Relaxed structures from a DFT study of C substituting for Si at the coincidence interface of Si-terminated CoSi2(111) with Ru(0001)

They can include metastable forms and reference structures, such as a clean host or a free molecule. Learned potentials proposed many of the starting structures, and made any amorphous part.

A slab (CCo35Ru52Si69), relaxed in r2SCAN with the first 34 atoms held:
157
Lattice="9.3964 3.255 0 -7.5171 6.51 0 0 0 34.78" pbc="T T F"
Ru 3.912 2.855 12.574
Ru 2.38 4.944 12.574
Ru 4.955 5.226 12.574
Ru -1.651 2.217 12.725
Ru 1.214 2.445 12.683
Ru 6.659 3.095 12.683
Ru -4.788 6.826 12.725
Ru 0.772 7.237 12.725
Ru 3.374 7.486 12.683
Ru -3.25 4.467 12.837
Ru -0.377 4.727 12.837
Ru -2.039 7.086 12.837
Ru 9.387 3.257 13.3
Si -0.111 2.362 14.631
Si -5.432 5.419 14.631
Si -1.889 5.427 14.641
Si -0.124 8.499 14.631
Si 3.792 1.951 14.658
Si 1.656 5.5 14.658
Si 5.798 5.575 14.658
Co 3.749 4.342 14.96
Co 1.771 1.116 15.12
Co 7.531 4.242 15.12
Co 1.944 7.668 15.12
Co -3.706 4.341 15.526
Co -0.04 4.396 15.526
Co -1.921 7.544 15.526
Si 1.897 3.27 16.08
Si 5.603 3.274 16.08
Si 9.387 3.257 16.092
Si 3.747 6.482 16.08
Si -1.857 3.215 16.226
Si -3.821 6.505 16.226
Si 0.011 6.56 16.226
Ru 1.298 0.907 6.505
Ru -3.038 2.941 6.517
Ru -0.305 3.17 6.52
Ru 2.449 3.412 6.504
Ru 5.206 3.676 6.503
Ru 7.95 3.931 6.504
Ru -4.63 5.182 6.52
Ru -1.886 5.424 6.522
Ru 0.841 5.67 6.517
Ru 3.6 5.932 6.504
Ru -3.462 7.664 6.517
Ru -0.721 7.922 6.518
Ru 2.006 8.181 6.504
Ru -1.592 2.255 8.539
Ru 1.123 2.482 8.517
Ru 3.912 2.736 8.513
Ru 6.674 2.993 8.517
Ru 9.388 3.256 8.533
Ru 2.28 5.002 8.514
Ru 5.059 5.281 8.514
Ru -4.779 6.754 8.539
Ru 0.709 7.265 8.539
Ru 3.455 7.546 8.518
Ru -3.184 4.533 8.562
Ru -0.466 4.749 8.562
Ru -2.012 6.995 8.561
Ru 2.43 3.393 10.542
Ru 5.231 3.673 10.542
Ru 3.588 5.959 10.542
Ru -3.04 2.961 10.634
Ru 0.824 5.663 10.634
Ru -3.447 7.659 10.634
Ru 1.266 0.893 10.66
Ru -0.296 3.168 10.681
Ru 7.978 3.916 10.661
Ru -4.642 5.178 10.681
Ru -1.888 5.428 10.722
Ru -0.728 7.937 10.681
Ru 2.003 8.216 10.66
Si 3.746 4.341 17.51
Si 1.849 1.093 17.564
Si 7.506 4.314 17.56
Si 1.886 7.612 17.563
Si -3.769 4.334 17.752
Si -0.003 4.335 17.756
Si -1.901 7.589 17.756
Co 1.922 3.235 18.373
Co 5.608 3.297 18.362
Co 9.385 3.259 18.362
Co 3.708 6.479 18.366
Co -1.881 3.203 18.47
Co -3.816 6.521 18.478
Co 0.024 6.532 18.466
Si 0.03 2.156 19.195
Si 3.765 2.178 19.221
Si -5.685 5.401 19.2
Si -1.892 5.419 19.212
Si 1.878 5.393 19.202
Si 5.596 5.427 19.187
Si -0.02 8.717 19.167
Si -0.015 0.014 20.692
Si -1.892 3.249 20.749
Si 1.902 3.233 20.709
Si 5.628 3.257 20.691
Si -0.015 6.501 20.748
Si 3.73 6.493 20.695
Si -3.797 6.482 20.764
Co 3.782 2.141 21.533
Co 0.01 2.183 21.506
Co -5.7 5.397 21.514
Co -1.896 5.413 21.506
Co 1.863 5.403 21.497
Co 5.611 5.42 21.474
Co -0.014 8.688 21.459
Si 1.872 1.07 22.241
Si -3.799 4.326 22.234
Si 3.755 4.32 22.23
Si 7.507 4.36 22.215
Si -0.012 4.33 22.27
Si -1.865 7.579 22.276
Si 1.835 7.574 22.269
Si -0.004 8.776 23.706
Si 3.824 2.103 23.83
Si 0.011 2.22 23.815
Si -5.74 5.375 23.816
Si -1.945 5.385 23.758
Si 1.899 5.372 23.753
Si 5.619 5.417 23.772
Co 1.885 1.059 24.543
Co -3.825 4.328 24.538
Co 3.763 4.293 24.535
Co 7.522 4.375 24.523
Co -0.024 4.508 24.639
Co -1.632 7.47 24.637
Co 1.619 7.461 24.632
C -0.005 6.406 24.702
Si 1.874 3.228 25.314
Si 5.653 3.242 25.306
Si -1.915 3.259 25.317
Si -3.75 6.489 25.316
Si 3.716 6.474 25.306
Si 1.865 9.755 25.303
Co -0.013 6.472 26.564
Si 1.87 1.06 26.849
Si -3.794 4.301 26.838
Si 3.77 4.309 26.837
Si 7.502 4.347 26.828
Si -0.019 4.215 26.897
Si -1.959 7.615 26.884
Si 1.937 7.61 26.881
Co -1.882 3.229 27.621
Co 1.846 3.232 27.616
Co 5.623 3.219 27.602
Co -3.75 6.508 27.614
Co 3.731 6.5 27.605
Co 1.873 9.718 27.6
Si -1.879 5.406 28.071
Si 1.847 5.409 28.062
Si -0.012 8.643 28.064
Si -0.011 2.098 28.275
Si 3.712 2.168 28.272
Si -5.615 5.429 28.265
Si 5.617 5.402 28.268

A slab (CCo35Ru52Si69), relaxed in r2SCAN with the first 34 atoms held:
157
Lattice="9.3964 3.255 0 -7.5171 6.51 0 0 0 34.78" pbc="T T F"
Ru 3.912 2.855 12.574
Ru 2.38 4.944 12.574
Ru 4.955 5.226 12.574
Ru -1.651 2.217 12.725
Ru 1.214 2.445 12.683
Ru 6.659 3.095 12.683
Ru -4.788 6.826 12.725
Ru 0.772 7.237 12.725
Ru 3.374 7.486 12.683
Ru -3.25 4.467 12.837
Ru -0.377 4.727 12.837
Ru -2.039 7.086 12.837
Ru 9.387 3.257 13.3
Si -0.111 2.362 14.631
Si -5.432 5.419 14.631
Si -1.889 5.427 14.641
Si -0.124 8.499 14.631
Si 3.792 1.951 14.658
Si 1.656 5.5 14.658
Si 5.798 5.575 14.658
Co 3.749 4.342 14.96
Co 1.771 1.116 15.12
Co 7.531 4.242 15.12
Co 1.944 7.668 15.12
Co -3.706 4.341 15.526
Co -0.04 4.396 15.526
Co -1.921 7.544 15.526
Si 1.897 3.27 16.08
Si 5.603 3.274 16.08
Si 9.387 3.257 16.092
Si 3.747 6.482 16.08
Si -1.857 3.215 16.226
Si -3.821 6.505 16.226
Si 0.011 6.56 16.226
Ru 1.298 0.908 6.505
Ru -3.038 2.942 6.517
Ru -0.306 3.17 6.52
Ru 2.449 3.412 6.504
Ru 5.206 3.676 6.503
Ru 7.95 3.931 6.504
Ru -4.63 5.183 6.52
Ru -1.886 5.424 6.522
Ru 0.841 5.671 6.517
Ru 3.6 5.933 6.504
Ru -3.463 7.665 6.517
Ru -0.722 7.922 6.518
Ru 2.006 8.181 6.504
Ru -1.592 2.255 8.539
Ru 1.123 2.482 8.517
Ru 3.912 2.736 8.513
Ru 6.674 2.993 8.516
Ru 9.388 3.256 8.533
Ru 2.28 5.003 8.514
Ru 5.059 5.282 8.514
Ru -4.779 6.754 8.539
Ru 0.709 7.266 8.538
Ru 3.455 7.546 8.518
Ru -3.184 4.533 8.562
Ru -0.466 4.75 8.562
Ru -2.012 6.995 8.561
Ru 2.43 3.393 10.542
Ru 5.231 3.674 10.542
Ru 3.588 5.96 10.542
Ru -3.04 2.961 10.634
Ru 0.824 5.664 10.634
Ru -3.447 7.659 10.634
Ru 1.266 0.893 10.66
Ru -0.296 3.168 10.681
Ru 7.978 3.916 10.661
Ru -4.642 5.178 10.681
Ru -1.888 5.428 10.722
Ru -0.728 7.937 10.681
Ru 2.003 8.217 10.66
Si 3.751 4.347 17.508
Si 1.852 1.094 17.563
Si 7.507 4.318 17.56
Si 1.889 7.61 17.558
Si -3.769 4.342 17.751
Si 0.004 4.341 17.753
Si -1.901 7.593 17.756
Co 1.935 3.24 18.375
Co 5.61 3.304 18.366
Co 9.386 3.256 18.355
Co 3.711 6.485 18.367
Co -1.882 3.214 18.466
Co -3.817 6.526 18.488
Co 0.028 6.537 18.468
Si 0.035 2.158 19.154
Si 3.775 2.184 19.239
Si -5.685 5.405 19.212
Si -1.888 5.43 19.214
Si 1.882 5.4 19.205
Si 5.599 5.436 19.188
Si -0.022 8.721 19.169
Si 1.919 3.241 20.709
Si -1.892 3.268 20.742
Si 5.633 3.275 20.695
Si 9.381 3.251 20.675
Si -0.015 6.522 20.746
Si 3.73 6.509 20.694
Si -3.805 6.492 20.77
Co 0.017 2.155 21.433
Co -5.715 5.397 21.547
Co -1.895 5.441 21.514
Co 1.866 5.425 21.503
Co 5.605 5.444 21.48
Co -0.013 8.707 21.469
Co 3.809 2.149 21.565
Si 1.877 1.087 22.229
Si -3.787 4.348 22.238
Si -0.006 4.304 22.18
Si 3.749 4.345 22.236
Si 7.508 4.393 22.2
Si -1.838 7.584 22.328
Si 1.811 7.571 22.313
Si 0.041 2.134 23.742
Si -0.002 8.855 23.69
Si 3.848 2.155 23.849
Si -5.78 5.386 23.832
Si -1.892 5.406 23.791
Si 1.844 5.392 23.786
Si 5.622 5.47 23.78
Co 1.945 1.048 24.539
Co -0.026 4.289 24.455
Co -3.846 4.396 24.541
Co 3.762 4.351 24.538
Co 7.52 4.401 24.515
Co 1.426 7.449 24.743
Co -1.414 7.447 24.756
C 0.009 6.101 25.016
Si -0.006 0.053 25.327
Si 1.875 3.24 25.273
Si -1.932 3.294 25.294
Si 5.658 3.306 25.333
Si -3.666 6.547 25.338
Si 3.681 6.533 25.318
Si -0.007 4.386 26.718
Si 1.894 1.174 26.849
Si -3.785 4.435 26.845
Si 3.77 4.444 26.84
Si 7.512 4.468 26.83
Co 0.003 6.67 26.838
Si -1.943 7.777 26.957
Si 1.95 7.773 26.952
Co 0.008 0.126 27.619
Co -1.864 3.384 27.58
Co 1.851 3.376 27.559
Co 5.624 3.387 27.626
Co -3.73 6.636 27.619
Co 3.736 6.629 27.606
Si 1.794 5.547 28.043
Si -1.805 5.549 28.063
Si -0.002 2.292 28.239
Si -0.001 8.811 28.151
Si 3.706 2.307 28.279
Si -5.605 5.561 28.295
Si 5.649 5.566 28.269

A slab (CCo35Ru52Si69), relaxed in r2SCAN with the first 34 atoms held:
157
Lattice="9.3964 3.255 0 -7.5171 6.51 0 0 0 34.78" pbc="T T F"
Ru 3.912 2.855 12.574
Ru 2.38 4.944 12.574
Ru 4.955 5.226 12.574
Ru -1.651 2.217 12.725
Ru 1.214 2.445 12.683
Ru 6.659 3.095 12.683
Ru -4.788 6.826 12.725
Ru 0.772 7.237 12.725
Ru 3.374 7.486 12.683
Ru -3.25 4.467 12.837
Ru -0.377 4.727 12.837
Ru -2.039 7.086 12.837
Ru 9.387 3.257 13.3
Si -0.111 2.362 14.631
Si -5.432 5.419 14.631
Si -1.889 5.427 14.641
Si -0.124 8.499 14.631
Si 3.792 1.951 14.658
Si 1.656 5.5 14.658
Si 5.798 5.575 14.658
Co 3.749 4.342 14.96
Co 1.771 1.116 15.12
Co 7.531 4.242 15.12
Co 1.944 7.668 15.12
Co -3.706 4.341 15.526
Co -0.04 4.396 15.526
Co -1.921 7.544 15.526
Si 1.897 3.27 16.08
Si 5.603 3.274 16.08
Si 9.387 3.257 16.092
Si 3.747 6.482 16.08
Si -1.857 3.215 16.226
Si -3.821 6.505 16.226
Si 0.011 6.56 16.226
Ru 1.298 0.908 6.505
Ru -3.039 2.942 6.517
Ru -0.306 3.17 6.52
Ru 2.449 3.412 6.503
Ru 5.206 3.676 6.503
Ru 7.95 3.931 6.504
Ru -4.63 5.183 6.52
Ru -1.886 5.424 6.522
Ru 0.841 5.671 6.517
Ru 3.6 5.933 6.503
Ru -3.463 7.665 6.517
Ru -0.721 7.923 6.518
Ru 2.006 8.181 6.504
Ru -1.592 2.255 8.539
Ru 1.123 2.482 8.517
Ru 3.912 2.736 8.513
Ru 6.674 2.993 8.517
Ru 9.388 3.256 8.533
Ru 2.28 5.003 8.514
Ru 5.059 5.282 8.514
Ru -4.779 6.754 8.539
Ru 0.709 7.266 8.538
Ru 3.455 7.546 8.517
Ru -3.184 4.534 8.562
Ru -0.466 4.749 8.562
Ru -2.012 6.995 8.561
Ru 2.43 3.394 10.542
Ru 5.231 3.674 10.542
Ru 3.588 5.96 10.542
Ru -3.04 2.961 10.634
Ru 0.824 5.664 10.634
Ru -3.447 7.659 10.634
Ru 1.266 0.893 10.66
Ru -0.296 3.168 10.681
Ru 7.978 3.916 10.661
Ru -4.642 5.178 10.681
Ru -1.888 5.429 10.722
Ru -0.728 7.937 10.682
Ru 2.003 8.217 10.661
Si 3.751 4.339 17.509
Si 1.85 1.089 17.565
Si 7.506 4.316 17.562
Si 1.887 7.606 17.56
Si -3.759 4.336 17.753
Si 0.001 4.337 17.754
Si -1.891 7.593 17.759
Co 1.927 3.23 18.371
Co 5.611 3.301 18.366
Co 9.379 3.25 18.357
Co 3.717 6.476 18.358
Co -1.879 3.21 18.476
Co -3.804 6.526 18.474
Co 0.028 6.532 18.471
Si 0.031 2.15 19.171
Si 3.772 2.183 19.232
Si -5.68 5.4 19.163
Si -1.885 5.423 19.232
Si 1.886 5.391 19.182
Si 5.6 5.43 19.192
Si -0.023 8.715 19.189
Si 1.904 3.229 20.706
Si 5.627 3.265 20.697
Si 3.746 6.509 20.687
Si 1.853 9.75 20.684
Si -1.886 3.272 20.762
Si -3.766 6.513 20.756
Si -0.007 6.507 20.751
Co 0.004 2.149 21.458
Co -5.655 5.426 21.452
Co 1.881 5.406 21.468
Co 5.621 5.433 21.484
Co -1.888 5.454 21.543
Co -0.034 8.678 21.493
Co 3.792 2.154 21.556
Si 1.871 1.078 22.248
Si 0.004 4.315 22.209
Si 3.759 4.337 22.249
Si 7.509 4.348 22.229
Si 1.87 7.59 22.204
Si -3.782 4.345 22.252
Si -1.87 7.594 22.366
Si -0.011 2.14 23.768
Si 3.786 2.147 23.837
Si -5.66 5.44 23.75
Si -1.913 5.426 23.816
Si 1.905 5.393 23.75
Si 5.61 5.457 23.771
Si -0.022 8.681 23.775
Co -0.014 4.307 24.491
Co 7.484 4.334 24.531
Co 1.879 7.606 24.496
Co 1.898 1.098 24.564
Co 3.762 4.333 24.566
Co -3.801 4.361 24.566
Co -1.83 7.561 24.901
Si 0.109 6.424 25.133
Si -0.01 0.024 25.294
Si -1.91 3.242 25.28
Si 1.846 3.278 25.334
Si 5.624 3.309 25.259
Si 3.713 6.504 25.314
Si -3.811 6.486 25.357
C -2.241 7.022 26.686
Si 7.382 4.289 26.832
Si -0.158 4.379 26.784
Si 1.79 7.641 26.792
Si 1.79 1.15 26.861
Si 3.77 4.227 26.889
Si -3.909 4.353 26.854
Co 5.465 2.268 27.265
Co -0.434 6.726 27.275
Co -2.009 3.195 27.571
Co 9.316 3.287 27.587
Co 1.726 3.404 27.637
Co 3.604 6.473 27.61
Co -3.791 6.634 27.65
Si 1.556 5.59 28.118
Si -0.083 2.206 28.188
Si -2.015 5.339 28.196
Si 0.003 8.72 28.224
Si -5.719 5.452 28.252
Si 5.509 5.554 28.282
Si 3.431 2.243 28.391
